Relaxed structures from a DFT study of these cases:
- TiCl4 adsorbed on amorphous Al2O3 with 7.2 OH per nm²
- the reaction TiCl4 → TiCl3* + Cl* on amorphous Al2O3 with 7.2 OH per nm²
- the reaction O-H* + TiCl4 → O-TiCl3* + HCl on amorphous Al2O3 with 7.2 OH per nm²

They can include metastable forms and reference structures, such as a clean host or a free molecule. Learned potentials proposed many of the starting structures, and made any amorphous part.

A slab (Al36Cl4H14O61Ti), relaxed in r2SCAN+rVV10 with the first 52 atoms held:
116
Lattice="10.3634 0 0 -0.0736 10.699 0 0 0 30" pbc="T T F"
H 0.559 4.656 6
H 9.607 0.713 6.198
H 5.632 10.403 6.731
O 0.467 5.129 6.828
O 9.748 10.666 6.761
H 9.216 6.821 7.071
O 5.081 10.394 7.52
H 5.85 3.325 7.611
H 1.074 0.032 7.696
O 8.667 6.339 7.703
O 9.895 2.857 7.856
O 7.309 9.059 7.923
O 7.394 1.112 8.008
O 5.21 2.731 8.013
O 2.407 3.369 8.13
Al 9.449 4.684 8.081
Al 1.776 5.05 8.104
O 2.843 6.349 8.106
Al 8.641 10.293 8.097
O 1.708 0.529 8.281
Al 1.059 2.227 8.485
Al 5.694 1.061 8.626
O 7.882 4.029 8.639
O 9.609 8.793 8.656
Al 8.473 2.212 8.85
Al 5.698 9.097 8.78
Al 8.071 7.672 8.858
O 3.776 9.044 9.201
Al 3.864 3.176 9.336
O 0.419 4.942 9.326
O 9.387 0.712 9.424
Al 3.141 7.388 9.432
O 4.031 1.361 9.509
O 6.329 7.542 9.528
Al 2.936 10.63 9.5
O 5.972 10.427 9.972
Al 6.879 4.149 10.114
O 0.801 2.328 10.245
O 5.134 4.168 10.174
Al 10.305 8.272 10.16
O 1.593 7.613 10.329
O 9.011 7.104 10.36
O 7.605 2.534 10.503
O 2.728 4.054 10.619
Al 0.226 0.58 10.739
O 4.096 6.629 10.674
Al 0.954 4.024 10.782
O 1.936 10.629 10.955
O 7.274 5.504 11.122
Al 5.875 6.843 11.183
O 9.971 9.604 11.252
Al 4.009 4.947 11.604
Al 5.883 10.12 11.641
Al 8.89 5.937 11.7
O 10.054 4.556 11.942
Al 8.016 1.809 12.09
Al 1.995 7.272 12.083
O 9.735 1.304 12.213
O 6.373 8.456 12.203
O 4.39 10.548 12.501
O 6.885 0.546 12.582
O 2.474 5.646 12.575
O 5.24 5.969 12.614
O 0.282 7.434 12.669
Al 2.556 10.391 12.682
O 4.486 3.598 12.815
Al 10.104 9.136 12.899
O 2.757 8.528 13.062
O 7.62 3.109 13.187
O 2.304 1.443 13.273
O 8.615 5.936 13.505
O 0.9 10.228 13.526
Al 0.407 1.212 13.72
Al 3.51 2.535 13.813
Al 6.013 3.35 13.796
Al 9.681 4.362 13.797
Al 7.082 8.533 13.884
Al 5.37 0.228 14.044
O 8.831 8.619 13.964
O 0.198 2.894 14.325
Al 2.251 5.4 14.319
Al 5.146 6.157 14.317
O 5.082 1.91 14.492
O 0.541 5.514 14.526
Al 9.965 7.052 14.461
H 1.563 3.332 14.728
O 2.537 3.696 14.783
O 6.498 7.165 14.8
O 6.653 10.02 14.814
O 6.049 4.732 14.916
O 3.508 6.545 14.868
Al 2.874 8.334 14.94
O 3.925 9.969 14.903
O 9.44 0.855 14.969
Al 7.646 5.652 15.093
O 1.011 8.033 15.179
O 8.638 4.166 15.35
Al 9.251 2.53 15.707
Al 8.06 10.661 15.729
O 8.863 6.753 15.942
H 3.915 10.077 15.872
H 0.909 8.264 16.112
O 7.754 1.611 16.445
H 8.582 7.597 16.357
Cl 1.84 0.948 16.587
O 3.065 8.551 16.689
O 8.454 9.39 16.839
H 7.02 1.939 16.969
O 10.308 2.987 17.139
H 10.049 3.903 17.328
H 3.088 7.787 17.265
H 8.943 9.578 17.641
Cl 4.142 2.968 17.691
Cl 1.734 5.171 17.71
Ti 1.891 2.887 17.772
Cl 1.534 2.328 19.843

A slab (Al36Cl4H14O61Ti), relaxed in r2SCAN+rVV10 with the first 52 atoms held:
116
Lattice="10.3634 0 0 -0.0736 10.699 0 0 0 30" pbc="T T F"
H 0.559 4.656 6
H 9.607 0.713 6.198
H 5.632 10.403 6.731
O 0.467 5.129 6.828
O 9.748 10.666 6.761
H 9.216 6.821 7.071
O 5.081 10.394 7.52
H 5.85 3.325 7.611
H 1.074 0.032 7.696
O 8.667 6.339 7.703
O 9.895 2.857 7.856
O 7.309 9.059 7.923
O 7.394 1.112 8.008
O 5.21 2.731 8.013
O 2.407 3.369 8.13
Al 9.449 4.684 8.081
Al 1.776 5.05 8.104
O 2.843 6.349 8.106
Al 8.641 10.293 8.097
O 1.708 0.529 8.281
Al 1.059 2.227 8.485
Al 5.694 1.061 8.626
O 7.882 4.029 8.639
O 9.609 8.793 8.656
Al 8.473 2.212 8.85
Al 5.698 9.097 8.78
Al 8.071 7.672 8.858
O 3.776 9.044 9.201
Al 3.864 3.176 9.336
O 0.419 4.942 9.326
O 9.387 0.712 9.424
Al 3.141 7.388 9.432
O 4.031 1.361 9.509
O 6.329 7.542 9.528
Al 2.936 10.63 9.5
O 5.972 10.427 9.972
Al 6.879 4.149 10.114
O 0.801 2.328 10.245
O 5.134 4.168 10.174
Al 10.305 8.272 10.16
O 1.593 7.613 10.329
O 9.011 7.104 10.36
O 7.605 2.534 10.503
O 2.728 4.054 10.619
Al 0.226 0.58 10.739
O 4.096 6.629 10.674
Al 0.954 4.024 10.782
O 1.936 10.629 10.955
O 7.274 5.504 11.122
Al 5.875 6.843 11.183
O 9.971 9.604 11.252
Al 4.009 4.947 11.604
Al 5.893 10.118 11.638
Al 8.885 5.948 11.689
O 10.029 4.551 11.919
Al 8.024 1.811 12.085
Al 2.005 7.245 12.088
O 9.746 1.304 12.227
O 6.389 8.46 12.21
O 4.404 10.552 12.492
O 6.894 0.55 12.577
O 2.479 5.623 12.609
O 5.249 5.967 12.608
O 0.281 7.414 12.653
Al 2.58 10.394 12.672
O 4.463 3.599 12.837
Al 10.125 9.116 12.892
O 2.76 8.527 13.04
O 7.637 3.123 13.175
O 2.319 1.451 13.283
O 8.599 5.945 13.493
O 0.918 10.21 13.523
Al 0.451 1.182 13.71
Al 9.626 4.379 13.747
Al 6.01 3.356 13.779
Al 3.492 2.567 13.908
Al 7.1 8.545 13.894
Al 5.404 0.238 14.031
O 8.852 8.619 13.966
O 0.263 2.926 14.233
Al 5.152 6.164 14.309
Al 2.264 5.361 14.386
O 5.108 1.91 14.489
O 0.526 5.481 14.486
Al 9.98 7.034 14.452
H 1.157 3.261 14.595
O 6.504 7.176 14.803
O 6.711 10.055 14.818
O 2.587 3.705 14.943
O 6.07 4.742 14.894
O 3.525 6.566 14.854
Al 2.892 8.328 14.917
O 4.007 9.917 14.88
O 9.492 0.932 14.989
Al 7.644 5.659 15.09
O 1.025 8.005 15.155
O 8.645 4.15 15.318
Al 8.119 10.681 15.732
Al 9.262 2.562 15.787
O 8.877 6.735 15.937
H 4.001 9.995 15.854
H 0.935 8.238 16.09
Cl 2.075 1.048 16.419
H 8.613 7.582 16.355
O 7.829 1.61 16.533
O 3.039 8.594 16.669
O 8.548 9.4 16.814
H 7.056 1.932 17.006
O 0.146 3.106 16.975
H 10.253 4.005 17.229
Ti 2.247 3.157 17.283
H 3.079 7.836 17.253
Cl 4.5 3.249 17.391
Cl 1.884 5.434 17.417
H 9.013 9.583 17.632
Cl 1.964 2.677 19.41

A slab (Al36Cl4H14O61Ti), relaxed in r2SCAN+rVV10 with the first 52 atoms held:
116
Lattice="10.3634 0 0 -0.0736 10.699 0 0 0 30" pbc="T T F"
H 0.559 4.656 6
H 9.607 0.713 6.198
H 5.632 10.403 6.731
O 0.467 5.129 6.828
O 9.748 10.666 6.761
H 9.216 6.821 7.071
O 5.081 10.394 7.52
H 5.85 3.325 7.611
H 1.074 0.032 7.696
O 8.667 6.339 7.703
O 9.895 2.857 7.856
O 7.309 9.059 7.923
O 7.394 1.112 8.008
O 5.21 2.731 8.013
O 2.407 3.369 8.13
Al 9.449 4.684 8.081
Al 1.776 5.05 8.104
O 2.843 6.349 8.106
Al 8.641 10.293 8.097
O 1.708 0.529 8.281
Al 1.059 2.227 8.485
Al 5.694 1.061 8.626
O 7.882 4.029 8.639
O 9.609 8.793 8.656
Al 8.473 2.212 8.85
Al 5.698 9.097 8.78
Al 8.071 7.672 8.858
O 3.776 9.044 9.201
Al 3.864 3.176 9.336
O 0.419 4.942 9.326
O 9.387 0.712 9.424
Al 3.141 7.388 9.432
O 4.031 1.361 9.509
O 6.329 7.542 9.528
Al 2.936 10.63 9.5
O 5.972 10.427 9.972
Al 6.879 4.149 10.114
O 0.801 2.328 10.245
O 5.134 4.168 10.174
Al 10.305 8.272 10.16
O 1.593 7.613 10.329
O 9.011 7.104 10.36
O 7.605 2.534 10.503
O 2.728 4.054 10.619
Al 0.226 0.58 10.739
O 4.096 6.629 10.674
Al 0.954 4.024 10.782
O 1.936 10.629 10.955
O 7.274 5.504 11.122
Al 5.875 6.843 11.183
O 9.971 9.604 11.252
Al 4.009 4.947 11.604
Al 5.893 10.118 11.639
Al 8.885 5.948 11.689
O 10.03 4.552 11.92
Al 8.024 1.811 12.085
Al 2.005 7.245 12.089
O 9.747 1.305 12.226
O 6.388 8.46 12.209
O 4.404 10.551 12.493
O 6.896 0.55 12.576
O 2.479 5.623 12.609
O 5.248 5.967 12.608
O 0.281 7.415 12.654
Al 2.579 10.393 12.672
O 4.465 3.598 12.835
Al 10.124 9.117 12.892
O 2.76 8.527 13.042
O 7.638 3.123 13.175
O 2.319 1.45 13.282
O 8.599 5.945 13.493
O 0.917 10.211 13.523
Al 0.45 1.183 13.711
Al 9.627 4.378 13.747
Al 6.011 3.356 13.779
Al 3.492 2.567 13.906
Al 7.099 8.545 13.893
Al 5.4 0.237 14.033
O 8.851 8.62 13.967
O 0.263 2.925 14.235
Al 5.152 6.162 14.31
Al 2.264 5.36 14.386
O 5.108 1.911 14.489
O 0.526 5.482 14.487
Al 9.981 7.035 14.453
H 1.16 3.261 14.595
O 6.504 7.176 14.802
O 6.707 10.054 14.817
O 2.584 3.702 14.94
O 6.07 4.741 14.895
O 3.524 6.564 14.855
Al 2.893 8.327 14.919
O 4.003 9.919 14.883
O 9.486 0.932 14.986
Al 7.645 5.661 15.088
O 1.026 8.007 15.157
O 8.644 4.151 15.318
Al 8.116 10.68 15.732
Al 9.258 2.561 15.784
O 8.877 6.737 15.936
H 3.997 9.999 15.856
H 0.938 8.236 16.093
Cl 2.057 1.041 16.42
H 8.613 7.584 16.354
O 7.824 1.61 16.531
O 3.041 8.589 16.671
O 8.546 9.4 16.813
H 7.05 1.932 17.002
O 0.137 3.104 16.98
H 10.246 4.004 17.234
Ti 2.232 3.144 17.294
H 3.078 7.832 17.256
Cl 4.484 3.219 17.403
Cl 1.887 5.424 17.422
H 9 9.584 17.636
Cl 1.944 2.664 19.42

A slab (Al36Cl4H14O61Ti), relaxed in r2SCAN+rVV10 with the first 52 atoms held:
116
Lattice="10.3634 0 0 -0.0736 10.699 0 0 0 30" pbc="T T F"
H 0.559 4.656 6
H 9.607 0.713 6.198
H 5.632 10.403 6.731
O 0.467 5.129 6.828
O 9.748 10.666 6.761
H 9.216 6.821 7.071
O 5.081 10.394 7.52
H 5.85 3.325 7.611
H 1.074 0.032 7.696
O 8.667 6.339 7.703
O 9.895 2.857 7.856
O 7.309 9.059 7.923
O 7.394 1.112 8.008
O 5.21 2.731 8.013
O 2.407 3.369 8.13
Al 9.449 4.684 8.081
Al 1.776 5.05 8.104
O 2.843 6.349 8.106
Al 8.641 10.293 8.097
O 1.708 0.529 8.281
Al 1.059 2.227 8.485
Al 5.694 1.061 8.626
O 7.882 4.029 8.639
O 9.609 8.793 8.656
Al 8.473 2.212 8.85
Al 5.698 9.097 8.78
Al 8.071 7.672 8.858
O 3.776 9.044 9.201
Al 3.864 3.176 9.336
O 0.419 4.942 9.326
O 9.387 0.712 9.424
Al 3.141 7.388 9.432
O 4.031 1.361 9.509
O 6.329 7.542 9.528
Al 2.936 10.63 9.5
O 5.972 10.427 9.972
Al 6.879 4.149 10.114
O 0.801 2.328 10.245
O 5.134 4.168 10.174
Al 10.305 8.272 10.16
O 1.593 7.613 10.329
O 9.011 7.104 10.36
O 7.605 2.534 10.503
O 2.728 4.054 10.619
Al 0.226 0.58 10.739
O 4.096 6.629 10.674
Al 0.954 4.024 10.782
O 1.936 10.629 10.955
O 7.274 5.504 11.122
Al 5.875 6.843 11.183
O 9.971 9.604 11.252
Al 4.009 4.947 11.604
Al 5.888 10.13 11.643
Al 8.886 5.939 11.712
O 10.038 4.546 11.922
Al 8.036 1.821 12.096
Al 2.01 7.256 12.077
O 9.736 1.284 12.214
O 6.373 8.456 12.2
O 4.388 10.556 12.502
O 6.872 0.586 12.572
O 2.501 5.632 12.596
O 5.237 5.97 12.611
O 0.28 7.423 12.631
Al 2.555 10.39 12.682
O 4.525 3.552 12.75
Al 10.113 9.131 12.898
O 2.751 8.532 13.049
O 2.296 1.451 13.331
O 7.708 3.093 13.284
O 8.599 5.904 13.531
O 0.906 10.229 13.521
Al 0.396 1.215 13.731
Al 3.544 2.531 13.777
Al 6.036 3.328 13.769
Al 9.663 4.345 13.781
Al 7.087 8.487 13.876
Al 5.379 0.218 14.045
O 8.838 8.581 13.952
O 0.06 2.855 14.323
Al 5.152 6.148 14.315
Al 2.264 5.416 14.353
O 0.551 5.48 14.433
Al 9.971 7.008 14.379
O 5.095 1.902 14.488
O 6.505 7.148 14.831
O 6.659 9.984 14.767
O 2.846 3.785 14.859
O 6.043 4.7 14.86
O 3.525 6.591 14.865
Al 2.859 8.346 14.932
O 3.925 9.985 14.905
O 9.515 0.75 15.051
O 1.01 7.984 15.135
Al 7.564 5.654 15.296
O 8.746 4.263 15.536
Al 9.189 2.471 15.651
H 2.358 3.567 15.674
Al 8.062 10.585 15.715
O 9.001 6.712 15.945
H 3.932 10.017 15.882
H 0.886 8.145 16.083
O 7.635 1.578 16.25
H 8.75 7.549 16.413
O 2.997 8.65 16.674
H 6.948 1.924 16.824
O 8.368 9.297 16.817
O 9.941 2.957 17.193
Cl 1.529 5.117 17.215
H 2.934 7.943 17.317
Ti 9.54 4.994 17.53
Cl 7.106 5.364 17.607
H 8.784 9.335 17.679
H 10.119 2.468 17.999
Cl 9.88 7.014 18.645
Cl 9.34 4.123 19.61

A slab (Al36Cl4H14O61Ti), relaxed in r2SCAN+rVV10 with the first 52 atoms held:
116
Lattice="10.3634 0 0 -0.0736 10.699 0 0 0 30" pbc="T T F"
H 0.559 4.656 6
H 9.607 0.713 6.198
H 5.632 10.403 6.731
O 0.467 5.129 6.828
O 9.748 10.666 6.761
H 9.216 6.821 7.071
O 5.081 10.394 7.52
H 5.85 3.325 7.611
H 1.074 0.032 7.696
O 8.667 6.339 7.703
O 9.895 2.857 7.856
O 7.309 9.059 7.923
O 7.394 1.112 8.008
O 5.21 2.731 8.013
O 2.407 3.369 8.13
Al 9.449 4.684 8.081
Al 1.776 5.05 8.104
O 2.843 6.349 8.106
Al 8.641 10.293 8.097
O 1.708 0.529 8.281
Al 1.059 2.227 8.485
Al 5.694 1.061 8.626
O 7.882 4.029 8.639
O 9.609 8.793 8.656
Al 8.473 2.212 8.85
Al 5.698 9.097 8.78
Al 8.071 7.672 8.858
O 3.776 9.044 9.201
Al 3.864 3.176 9.336
O 0.419 4.942 9.326
O 9.387 0.712 9.424
Al 3.141 7.388 9.432
O 4.031 1.361 9.509
O 6.329 7.542 9.528
Al 2.936 10.63 9.5
O 5.972 10.427 9.972
Al 6.879 4.149 10.114
O 0.801 2.328 10.245
O 5.134 4.168 10.174
Al 10.305 8.272 10.16
O 1.593 7.613 10.329
O 9.011 7.104 10.36
O 7.605 2.534 10.503
O 2.728 4.054 10.619
Al 0.226 0.58 10.739
O 4.096 6.629 10.674
Al 0.954 4.024 10.782
O 1.936 10.629 10.955
O 7.274 5.504 11.122
Al 5.875 6.843 11.183
O 9.971 9.604 11.252
Al 4.009 4.947 11.604
Al 5.873 10.112 11.635
Al 8.901 5.933 11.709
O 10.067 4.545 11.959
Al 8.012 1.812 12.093
Al 1.984 7.269 12.073
O 9.736 1.31 12.22
O 6.369 8.455 12.202
O 4.381 10.559 12.49
O 6.867 0.549 12.578
O 2.491 5.66 12.582
O 5.226 5.984 12.629
O 0.26 7.401 12.63
Al 2.551 10.406 12.661
O 4.498 3.593 12.795
Al 10.117 9.116 12.899
O 2.729 8.542 13.046
O 7.607 3.107 13.184
O 2.302 1.437 13.283
O 8.614 5.909 13.517
O 0.901 10.227 13.529
Al 0.402 1.214 13.74
Al 3.517 2.533 13.787
Al 6.009 3.351 13.802
Al 9.698 4.338 13.831
Al 7.083 8.52 13.885
O 8.833 8.59 13.948
Al 5.427 0.235 14.012
Al 2.258 5.41 14.315
Al 5.13 6.18 14.334
O 0.212 2.881 14.391
Al 9.926 7.023 14.447
O 5.074 1.902 14.482
O 0.555 5.518 14.542
H 1.637 3.345 14.832
O 2.588 3.719 14.755
O 6.495 7.162 14.812
O 6.697 10.016 14.797
O 6.022 4.735 14.924
O 3.477 6.609 14.911
Al 2.819 8.379 14.908
O 4.081 9.835 14.882
O 9.46 0.832 14.981
Al 7.638 5.622 15.113
O 0.943 8.041 15.126
O 8.634 4.138 15.357
Al 8.078 10.647 15.737
Al 9.24 2.508 15.757
H 4.191 9.954 15.842
O 8.848 6.733 15.94
H 0.667 8.604 15.86
O 7.694 1.585 16.383
H 8.583 7.572 16.37
O 2.172 0.736 16.492
O 2.772 8.906 16.644
H 2.284 10.436 16.582
O 8.546 9.372 16.821
H 6.98 1.846 16.972
H 2.433 8.347 17.345
Cl 0.027 2.649 17.631
H 8.766 9.564 17.733
Ti 2.676 1.648 17.921
Cl 3.168 3.82 17.885
Cl 4.804 0.857 17.97
Cl 1.917 0.752 19.781

A slab (Al36Cl4H14O61Ti), relaxed in r2SCAN+rVV10 with the first 52 atoms held:
116
Lattice="10.3634 0 0 -0.0736 10.699 0 0 0 30" pbc="T T F"
H 0.559 4.656 6
H 9.607 0.713 6.198
H 5.632 10.403 6.731
O 0.467 5.129 6.828
O 9.748 10.666 6.761
H 9.216 6.821 7.071
O 5.081 10.394 7.52
H 5.85 3.325 7.611
H 1.074 0.032 7.696
O 8.667 6.339 7.703
O 9.895 2.857 7.856
O 7.309 9.059 7.923
O 7.394 1.112 8.008
O 5.21 2.731 8.013
O 2.407 3.369 8.13
Al 9.449 4.684 8.081
Al 1.776 5.05 8.104
O 2.843 6.349 8.106
Al 8.641 10.293 8.097
O 1.708 0.529 8.281
Al 1.059 2.227 8.485
Al 5.694 1.061 8.626
O 7.882 4.029 8.639
O 9.609 8.793 8.656
Al 8.473 2.212 8.85
Al 5.698 9.097 8.78
Al 8.071 7.672 8.858
O 3.776 9.044 9.201
Al 3.864 3.176 9.336
O 0.419 4.942 9.326
O 9.387 0.712 9.424
Al 3.141 7.388 9.432
O 4.031 1.361 9.509
O 6.329 7.542 9.528
Al 2.936 10.63 9.5
O 5.972 10.427 9.972
Al 6.879 4.149 10.114
O 0.801 2.328 10.245
O 5.134 4.168 10.174
Al 10.305 8.272 10.16
O 1.593 7.613 10.329
O 9.011 7.104 10.36
O 7.605 2.534 10.503
O 2.728 4.054 10.619
Al 0.226 0.58 10.739
O 4.096 6.629 10.674
Al 0.954 4.024 10.782
O 1.936 10.629 10.955
O 7.274 5.504 11.122
Al 5.875 6.843 11.183
O 9.971 9.604 11.252
Al 4.009 4.947 11.604
Al 5.905 10.111 11.637
Al 8.887 5.934 11.707
O 10.066 4.562 11.962
Al 8.012 1.822 12.092
Al 1.978 7.258 12.076
O 9.741 1.326 12.213
O 6.39 8.442 12.191
O 4.402 10.52 12.48
O 6.895 0.544 12.583
O 2.48 5.65 12.577
O 5.233 5.975 12.618
O 0.272 7.442 12.684
Al 2.565 10.406 12.702
O 4.511 3.575 12.766
Al 10.092 9.14 12.897
O 2.739 8.522 13.04
O 7.602 3.122 13.169
O 2.307 1.44 13.314
O 8.621 5.946 13.517
O 0.881 10.232 13.541
Al 0.393 1.218 13.719
Al 3.482 2.606 13.828
Al 6 3.338 13.787
Al 9.704 4.392 13.83
Al 7.066 8.508 13.878
Al 5.343 0.251 14.016
O 8.819 8.651 13.983
O 0.321 2.935 14.322
Al 2.276 5.358 14.323
Al 5.135 6.142 14.317
O 5.05 1.91 14.489
Al 9.966 7.071 14.492
O 0.566 5.556 14.552
H 1.241 3.255 14.681
O 2.651 3.758 14.812
O 6.482 7.151 14.808
O 6.571 9.983 14.785
O 3.707 10.053 14.838
O 9.387 0.943 14.929
O 6.041 4.721 14.919
O 3.495 6.603 14.875
Al 2.82 8.356 14.877
Al 7.645 5.631 15.101
O 1.006 8.101 15.238
O 8.651 4.139 15.324
H 3.364 10.561 15.597
Al 8.019 10.662 15.648
Al 9.138 2.524 15.894
O 8.847 6.754 15.94
H 0.726 8.687 15.959
O 7.572 1.559 16.347
H 8.566 7.593 16.364
O 8.517 9.404 16.738
O 3.221 8.327 16.754
H 3.672 7.495 16.947
H 6.906 1.735 17.016
Cl 1.814 0.002 17.093
O 10.105 2.686 17.284
H 0.324 2.008 17.623
H 8.649 9.59 17.668
Cl 4.865 0.655 18.108
Ti 3.487 9.554 18.257
Cl 5.129 8.134 18.864
Cl 2.318 9.426 20.097

A slab (Al36Cl3H13O61Ti), relaxed in r2SCAN+rVV10 with the first 52 atoms held:
114
Lattice="10.3634 0 0 -0.0736 10.699 0 0 0 30" pbc="T T F"
H 0.559 4.656 6
H 9.607 0.713 6.198
H 5.632 10.403 6.731
O 0.467 5.129 6.828
O 9.748 10.666 6.761
H 9.216 6.821 7.071
O 5.081 10.394 7.52
H 5.85 3.325 7.611
H 1.074 0.032 7.696
O 8.667 6.339 7.703
O 9.895 2.857 7.856
O 7.309 9.059 7.923
O 7.394 1.112 8.008
O 5.21 2.731 8.013
O 2.407 3.369 8.13
Al 9.449 4.684 8.081
Al 1.776 5.05 8.104
O 2.843 6.349 8.106
Al 8.641 10.293 8.097
O 1.708 0.529 8.281
Al 1.059 2.227 8.485
Al 5.694 1.061 8.626
O 7.882 4.029 8.639
O 9.609 8.793 8.656
Al 8.473 2.212 8.85
Al 5.698 9.097 8.78
Al 8.071 7.672 8.858
O 3.776 9.044 9.201
Al 3.864 3.176 9.336
O 0.419 4.942 9.326
O 9.387 0.712 9.424
Al 3.141 7.388 9.432
O 4.031 1.361 9.509
O 6.329 7.542 9.528
Al 2.936 10.63 9.5
O 5.972 10.427 9.972
Al 6.879 4.149 10.114
O 0.801 2.328 10.245
O 5.134 4.168 10.174
Al 10.305 8.272 10.16
O 1.593 7.613 10.329
O 9.011 7.104 10.36
O 7.605 2.534 10.503
O 2.728 4.054 10.619
Al 0.226 0.58 10.739
O 4.096 6.629 10.674
Al 0.954 4.024 10.782
O 1.936 10.629 10.955
O 7.274 5.504 11.122
Al 5.875 6.843 11.183
O 9.971 9.604 11.252
Al 4.009 4.947 11.604
Al 5.881 10.12 11.641
Al 8.893 5.931 11.704
O 10.063 4.552 11.953
Al 8.011 1.81 12.088
Al 1.991 7.278 12.081
O 9.732 1.312 12.206
O 6.366 8.451 12.195
O 4.385 10.548 12.499
O 6.884 0.545 12.58
O 2.477 5.655 12.569
O 5.238 5.968 12.617
O 0.277 7.434 12.67
Al 2.55 10.394 12.69
O 4.497 3.591 12.797
Al 10.097 9.137 12.901
O 2.75 8.532 13.065
O 7.619 3.106 13.188
O 2.297 1.441 13.297
O 8.619 5.929 13.511
O 0.891 10.233 13.527
Al 0.386 1.217 13.715
Al 3.513 2.541 13.797
Al 6.015 3.346 13.794
Al 9.696 4.354 13.821
Al 7.07 8.516 13.873
Al 5.352 0.229 14.044
O 8.819 8.62 13.962
Al 2.253 5.412 14.308
Al 5.142 6.153 14.32
O 0.195 2.881 14.365
O 5.075 1.913 14.492
O 0.548 5.518 14.535
Al 9.957 7.048 14.462
H 1.623 3.346 14.798
O 2.574 3.721 14.758
O 6.496 7.153 14.801
O 6.619 9.994 14.797
O 6.04 4.724 14.923
O 3.505 6.56 14.874
Al 2.858 8.347 14.941
O 3.868 10.011 14.898
O 9.428 0.827 14.954
Al 7.648 5.64 15.102
O 0.998 8.037 15.178
O 8.637 4.157 15.355
Al 9.205 2.509 15.71
Al 8.036 10.637 15.696
O 8.858 6.755 15.94
H 3.841 10.131 15.865
H 0.886 8.27 16.11
O 7.664 1.589 16.349
H 8.571 7.596 16.356
O 3.037 8.594 16.688
O 8.416 9.384 16.831
H 6.971 1.893 16.936
Cl 2.839 1.544 17.241
O 10.204 2.577 17.189
H 3.056 7.852 17.291
H 8.846 9.582 17.664
Cl 1.836 5.026 17.787
Ti 1.264 2.891 18.069
Cl 0.915 2.448 20.196

A slab (Al36Cl3H13O61Ti), relaxed in r2SCAN+rVV10 with the first 52 atoms held:
114
Lattice="10.3634 0 0 -0.0736 10.699 0 0 0 30" pbc="T T F"
H 0.559 4.656 6
H 9.607 0.713 6.198
H 5.632 10.403 6.731
O 0.467 5.129 6.828
O 9.748 10.666 6.761
H 9.216 6.821 7.071
O 5.081 10.394 7.52
H 5.85 3.325 7.611
H 1.074 0.032 7.696
O 8.667 6.339 7.703
O 9.895 2.857 7.856
O 7.309 9.059 7.923
O 7.394 1.112 8.008
O 5.21 2.731 8.013
O 2.407 3.369 8.13
Al 9.449 4.684 8.081
Al 1.776 5.05 8.104
O 2.843 6.349 8.106
Al 8.641 10.293 8.097
O 1.708 0.529 8.281
Al 1.059 2.227 8.485
Al 5.694 1.061 8.626
O 7.882 4.029 8.639
O 9.609 8.793 8.656
Al 8.473 2.212 8.85
Al 5.698 9.097 8.78
Al 8.071 7.672 8.858
O 3.776 9.044 9.201
Al 3.864 3.176 9.336
O 0.419 4.942 9.326
O 9.387 0.712 9.424
Al 3.141 7.388 9.432
O 4.031 1.361 9.509
O 6.329 7.542 9.528
Al 2.936 10.63 9.5
O 5.972 10.427 9.972
Al 6.879 4.149 10.114
O 0.801 2.328 10.245
O 5.134 4.168 10.174
Al 10.305 8.272 10.16
O 1.593 7.613 10.329
O 9.011 7.104 10.36
O 7.605 2.534 10.503
O 2.728 4.054 10.619
Al 0.226 0.58 10.739
O 4.096 6.629 10.674
Al 0.954 4.024 10.782
O 1.936 10.629 10.955
O 7.274 5.504 11.122
Al 5.875 6.843 11.183
O 9.971 9.604 11.252
Al 4.009 4.947 11.604
Al 5.879 10.119 11.639
Al 8.894 5.931 11.708
O 10.069 4.553 11.961
Al 8.007 1.811 12.09
Al 1.988 7.281 12.078
O 9.73 1.317 12.202
O 6.362 8.449 12.191
O 4.381 10.55 12.49
O 6.878 0.546 12.579
O 2.472 5.655 12.56
O 5.235 5.968 12.618
O 0.277 7.433 12.672
Al 2.549 10.399 12.692
O 4.483 3.599 12.812
Al 10.097 9.138 12.902
O 2.746 8.531 13.064
O 7.609 3.104 13.192
O 2.29 1.452 13.297
O 8.623 5.925 13.517
O 0.889 10.239 13.525
Al 0.38 1.223 13.712
Al 3.503 2.546 13.813
Al 6.007 3.346 13.801
Al 9.704 4.359 13.835
Al 7.065 8.513 13.869
Al 5.347 0.23 14.036
O 8.813 8.617 13.952
Al 2.254 5.413 14.291
Al 5.139 6.152 14.322
O 0.187 2.879 14.379
O 5.067 1.912 14.494
Al 9.95 7.055 14.468
O 0.556 5.527 14.555
O 2.584 3.737 14.794
O 6.494 7.151 14.799
O 6.604 9.986 14.788
O 9.407 0.819 14.933
H 1.648 3.356 14.881
O 6.036 4.724 14.929
O 3.496 6.559 14.875
Al 2.851 8.352 14.94
O 3.856 10.015 14.882
Al 7.647 5.641 15.108
O 0.987 8.057 15.18
O 8.639 4.159 15.367
Al 9.188 2.498 15.699
Al 8.021 10.628 15.687
H 3.818 10.157 15.846
O 8.851 6.764 15.941
H 0.841 8.373 16.081
O 7.634 1.586 16.319
H 8.564 7.61 16.354
O 3.046 8.615 16.68
O 8.406 9.375 16.814
H 6.956 1.878 16.929
Cl 2.839 1.475 17.104
O 10.175 2.461 17.192
H 2.994 7.903 17.316
H 8.917 9.591 17.601
Ti 0.976 1.851 18.27
Cl 0.156 10.622 19.101
Cl 1.36 3.324 19.858
